Relaxed structures: F-43m InP(110) on P63/mmc CuAlO2(10-10)

4 cells of InP(110) on 3 of CuAlO2(10-10), with [1-10] along [1-210]; the film is strained by +2.1% and −4.0% in the plane and +1.4% along its normal. The learned potential PET-MAD placed the film on the substrate, for up to three pairs of terminations. DFT then relaxed up to 6 Å on each side of the interface, with the rest of the substrate held and the rest of the film rigid, and the same atoms of each slab alone.

The interface (48 Al, 48 Cu, 44 In, 96 O and 44 P atoms), relaxed in r2SCAN+rVV10:
280
Lattice="8.5005 0 0 0 11.297 0 0 0 56" pbc="T T F"
O 0 0.961 6.912
O 2.833 0.961 6.912
O 5.667 0.961 6.912
Cu 0 2.819 6.883
Cu 2.834 2.819 6.883
Cu 5.667 2.819 6.883
O 2.831 4.678 6.913
O 5.665 4.678 6.913
O 8.498 4.678 6.913
Al 1.416 0.203 7.73
Al 4.25 0.203 7.73
Al 7.083 0.203 7.73
Al 1.415 5.437 7.729
Al 4.249 5.437 7.729
Al 7.082 5.437 7.729
O 2.831 6.596 8.44
O 5.665 6.596 8.44
O 8.498 6.596 8.44
O -0.001 10.343 8.442
O 2.833 10.343 8.442
O 5.666 10.343 8.442
Cu 2.831 8.469 8.54
Cu 5.665 8.469 8.54
Cu 8.498 8.469 8.54
O 1.417 0.965 9.418
O 4.25 0.965 9.418
O 7.084 0.965 9.418
Cu 1.416 2.822 9.416
Cu 4.249 2.822 9.416
Cu 7.083 2.822 9.416
O 1.416 4.679 9.418
O 4.249 4.679 9.418
O 7.083 4.679 9.418
Al 2.833 5.67 10.176
Al 5.666 5.67 10.176
Al 8.499 5.67 10.176
Al 0 11.273 10.177
Al 2.833 11.273 10.177
Al 5.667 11.273 10.177
O 1.416 6.624 10.989
O 4.25 6.624 10.989
O 7.083 6.624 10.989
Cu 1.418 8.472 10.981
Cu 4.251 8.472 10.981
Cu 7.085 8.472 10.981
O 1.417 10.319 10.99
O 4.251 10.319 10.99
O 7.084 10.319 10.99
O 0 0.956 11.822
O 2.834 0.956 11.822
O 5.667 0.956 11.822
Cu 0.001 2.824 11.819
Cu 2.834 2.824 11.819
Cu 5.668 2.824 11.819
O -0.001 4.691 11.821
O 2.833 4.691 11.821
O 5.666 4.691 11.821
Al 1.417 0 12.639
Al 4.25 0 12.639
Al 7.084 0 12.639
Al 1.417 5.649 12.639
Al 4.25 5.649 12.639
Al 7.084 5.649 12.639
O 0 6.611 13.457
O 2.833 6.611 13.457
O 5.667 6.611 13.457
Cu 0 8.473 13.457
Cu 2.833 8.473 13.457
Cu 5.667 8.473 13.457
O 0 10.334 13.457
O 2.833 10.334 13.457
O 5.667 10.334 13.457
O 1.417 0.963 14.275
O 4.25 0.963 14.275
O 7.084 0.963 14.275
Cu 1.417 2.824 14.275
Cu 4.25 2.824 14.275
Cu 7.084 2.824 14.275
O 1.417 4.686 14.275
O 4.25 4.686 14.275
O 7.084 4.686 14.275
Al 0 0 15.093
Al 2.833 0 15.093
Al 5.667 0 15.093
Al 0 5.649 15.093
Al 2.833 5.649 15.093
Al 5.667 5.649 15.093
O 1.417 6.611 15.911
O 4.25 6.611 15.911
O 7.084 6.611 15.911
Cu 1.417 8.473 15.911
Cu 4.25 8.473 15.911
Cu 7.084 8.473 15.911
O 1.417 10.334 15.911
O 4.25 10.334 15.911
O 7.084 10.334 15.911
O 0 0.963 16.729
O 2.833 0.963 16.729
O 5.667 0.963 16.729
Cu 0 2.824 16.729
Cu 2.833 2.824 16.729
Cu 5.667 2.824 16.729
O 0 4.686 16.729
O 2.833 4.686 16.729
O 5.667 4.686 16.729
Al 1.417 0 17.547
Al 4.25 0 17.547
Al 7.084 0 17.547
Al 1.417 5.649 17.547
Al 4.25 5.649 17.547
Al 7.084 5.649 17.547
O 0 6.611 18.364
O 2.833 6.611 18.364
O 5.667 6.611 18.364
Cu 0 8.473 18.364
Cu 2.833 8.473 18.364
Cu 5.667 8.473 18.364
O 0 10.334 18.364
O 2.833 10.334 18.364
O 5.667 10.334 18.364
O 1.417 0.963 19.182
O 4.25 0.963 19.182
O 7.084 0.963 19.182
Cu 1.417 2.824 19.182
Cu 4.25 2.824 19.182
Cu 7.084 2.824 19.182
O 1.417 4.686 19.182
O 4.25 4.686 19.182
O 7.084 4.686 19.182
Al 0 0 20
Al 2.833 0 20
Al 5.667 0 20
Al 0 5.649 20
Al 2.833 5.649 20
Al 5.667 5.649 20
O 1.423 6.617 20.827
O 4.244 6.617 20.827
O 7.084 6.615 20.818
Cu 1.423 8.474 20.832
Cu 4.245 8.474 20.832
Cu 7.084 8.472 20.814
O 1.425 10.332 20.831
O 4.243 10.332 20.831
O 7.084 10.33 20.821
O 0 0.964 21.632
O 2.834 0.957 21.641
O 5.668 0.963 21.632
Cu 2.834 2.83 21.643
Cu 5.672 2.827 21.634
Cu 8.496 2.827 21.634
O 0.002 4.688 21.632
O 2.833 4.701 21.639
O 5.665 4.688 21.632
Al 7.085 0.014 22.438
Al 7.083 5.635 22.442
Al 1.427 0.011 22.458
Al 4.242 0.011 22.459
Al 1.431 5.65 22.464
Al 4.236 5.649 22.464
O 0.015 6.617 23.253
O 5.651 6.617 23.254
Cu 2.834 8.486 23.31
Cu 5.707 8.472 23.261
Cu 8.461 8.472 23.261
O 0.025 10.331 23.257
O 5.645 10.331 23.258
O 2.833 6.63 23.378
O 2.835 10.348 23.39
Cu 1.399 2.839 23.994
Cu 4.268 2.839 23.994
Cu 7.084 2.822 24.046
O 1.405 1.006 24.067
O 4.264 1.006 24.069
O 7.085 0.985 24.094
O 1.42 4.667 24.068
O 4.246 4.666 24.067
O 7.083 4.655 24.102
Al 5.679 5.7 24.865
Al 8.488 5.701 24.864
Al 5.706 11.233 24.868
Al 8.466 11.233 24.867
Al 2.835 0.12 24.965
Al 2.832 5.626 25.015
O 7.083 6.526 25.631
O 7.087 10.399 25.634
Cu 7.081 8.486 25.7
O 1.337 6.092 25.989
O 4.327 6.087 25.99
O 1.348 10.927 26.016
O 4.323 10.927 26.019
Cu 1.633 9.311 26.955
Cu 4.076 9.302 26.968
P 7.077 2.401 27.353
P 2.826 2.57 27.385
In 0.776 1.154 27.899
In 4.876 1.154 27.897
In 0.643 6.747 27.918
In 5.007 6.722 27.929
P 7.063 8.178 27.975
P 2.833 8.024 28.23
In 7.077 3.631 29.669
In 2.82 3.704 29.72
P 0.681 5.09 29.834
P 4.965 5.077 29.846
In 7.072 9.533 30.043
P 0.697 10.948 29.952
P 4.95 10.953 29.954
In 2.825 9.588 30.179
P 2.822 2.439 31.976
P 7.075 2.448 31.973
In 0.679 6.552 31.965
In 4.969 6.553 31.967
In 0.691 1.058 32.074
In 4.956 1.061 32.075
P 2.824 7.957 32.096
P 7.074 8.003 32.06
In 2.823 3.804 34.134
In 7.073 3.804 34.134
P 0.699 5.209 34.134
P 4.949 5.209 34.134
In 2.823 9.452 34.134
In 7.073 9.452 34.134
P 0.699 10.858 34.134
P 4.949 10.858 34.134
In 0.698 0.98 36.244
In 4.948 0.98 36.244
P 2.824 2.385 36.245
P 7.074 2.385 36.245
In 0.698 6.628 36.244
In 4.948 6.628 36.244
P 2.824 8.034 36.245
P 7.074 8.034 36.245
In 2.823 3.804 38.355
In 7.073 3.804 38.355
P 0.699 5.209 38.355
P 4.949 5.209 38.355
In 2.823 9.452 38.355
In 7.073 9.452 38.355
P 0.699 10.858 38.355
P 4.949 10.858 38.355
In 0.698 0.98 40.465
In 4.948 0.98 40.465
P 2.824 2.385 40.466
P 7.074 2.385 40.466
In 0.698 6.628 40.465
In 4.948 6.628 40.465
P 2.824 8.034 40.466
P 7.074 8.034 40.466
In 2.823 3.804 42.576
In 7.073 3.804 42.576
P 0.699 5.209 42.576
P 4.949 5.209 42.576
In 2.823 9.452 42.576
In 7.073 9.452 42.576
P 0.699 10.858 42.576
P 4.949 10.858 42.576
In 0.701 1.002 44.653
In 4.951 1.002 44.653
P 2.827 2.415 44.709
P 7.077 2.415 44.709
In 0.701 6.65 44.653
In 4.951 6.65 44.653
P 2.827 8.063 44.709
P 7.077 8.063 44.709
P 0.706 5.217 46.772
P 4.956 5.217 46.772
P 0.706 10.866 46.772
P 4.956 10.866 46.772
In 2.831 3.817 46.867
In 7.081 3.817 46.867
In 2.831 9.465 46.867
In 7.081 9.465 46.867
In 0.698 1.393 48.498
In 4.949 1.393 48.498
In 0.698 7.041 48.498
In 4.949 7.041 48.498
P 2.826 2.591 49.132
P 7.076 2.591 49.132
P 2.826 8.24 49.132
P 7.076 8.24 49.132

The strained slab of F-43m InP(110) alone (44 In and 44 P atoms), relaxed in r2SCAN+rVV10:
88
Lattice="8.5005 0 0 0 11.297 0 0 0 34.56" pbc="T T F"
P 2.82 2.61 6.486
P 7.07 2.61 6.486
P 2.82 8.258 6.486
P 7.07 8.258 6.486
In 0.695 1.412 7.132
In 4.945 1.412 7.132
In 0.695 7.061 7.132
In 4.945 7.061 7.132
In 2.821 3.819 8.749
In 7.072 3.819 8.749
In 2.821 9.468 8.749
In 7.071 9.468 8.749
P 0.696 5.231 8.863
P 4.946 5.231 8.863
P 0.696 10.879 8.862
P 4.946 10.879 8.863
P 2.82 2.432 10.922
P 7.07 2.432 10.922
P 2.82 8.08 10.922
P 7.071 8.08 10.922
In 0.695 1.018 10.977
In 4.945 1.018 10.977
In 0.695 6.666 10.977
In 4.945 6.666 10.977
In 2.818 3.82 13.059
In 7.068 3.82 13.059
P 0.694 5.226 13.06
P 4.944 5.226 13.06
In 2.818 9.469 13.059
In 7.068 9.469 13.059
P 0.694 10.874 13.06
P 4.944 10.874 13.06
In 0.693 0.996 15.17
In 4.943 0.996 15.17
P 2.819 2.401 15.17
P 7.069 2.401 15.17
In 0.693 6.644 15.17
In 4.943 6.644 15.17
P 2.819 8.05 15.17
P 7.069 8.05 15.17
In 2.818 3.82 17.28
In 7.068 3.82 17.28
P 0.694 5.226 17.281
P 4.944 5.226 17.281
In 2.818 9.469 17.28
In 7.068 9.469 17.28
P 0.694 10.874 17.281
P 4.944 10.874 17.281
In 0.693 0.996 19.391
In 4.943 0.996 19.391
P 2.819 2.401 19.391
P 7.069 2.401 19.391
In 0.693 6.644 19.391
In 4.943 6.644 19.391
P 2.819 8.05 19.391
P 7.069 8.05 19.391
In 2.818 3.82 21.502
In 7.068 3.82 21.502
P 0.694 5.226 21.502
P 4.944 5.226 21.502
In 2.818 9.469 21.502
In 7.068 9.469 21.502
P 0.694 10.874 21.502
P 4.944 10.874 21.502
In 0.696 1.018 23.578
In 4.946 1.018 23.578
P 2.822 2.431 23.634
P 7.072 2.431 23.634
In 0.696 6.667 23.578
In 4.946 6.667 23.578
P 2.822 8.08 23.634
P 7.072 8.08 23.634
P 0.701 5.234 25.697
P 4.951 5.234 25.697
P 0.701 10.882 25.697
P 4.951 10.882 25.697
In 2.826 3.833 25.793
In 7.076 3.833 25.793
In 2.826 9.482 25.793
In 7.076 9.482 25.793
In 0.694 1.409 27.423
In 4.944 1.409 27.423
In 0.694 7.058 27.423
In 4.944 7.058 27.423
P 2.821 2.608 28.057
P 7.072 2.608 28.057
P 2.821 8.256 28.057
P 7.072 8.256 28.057
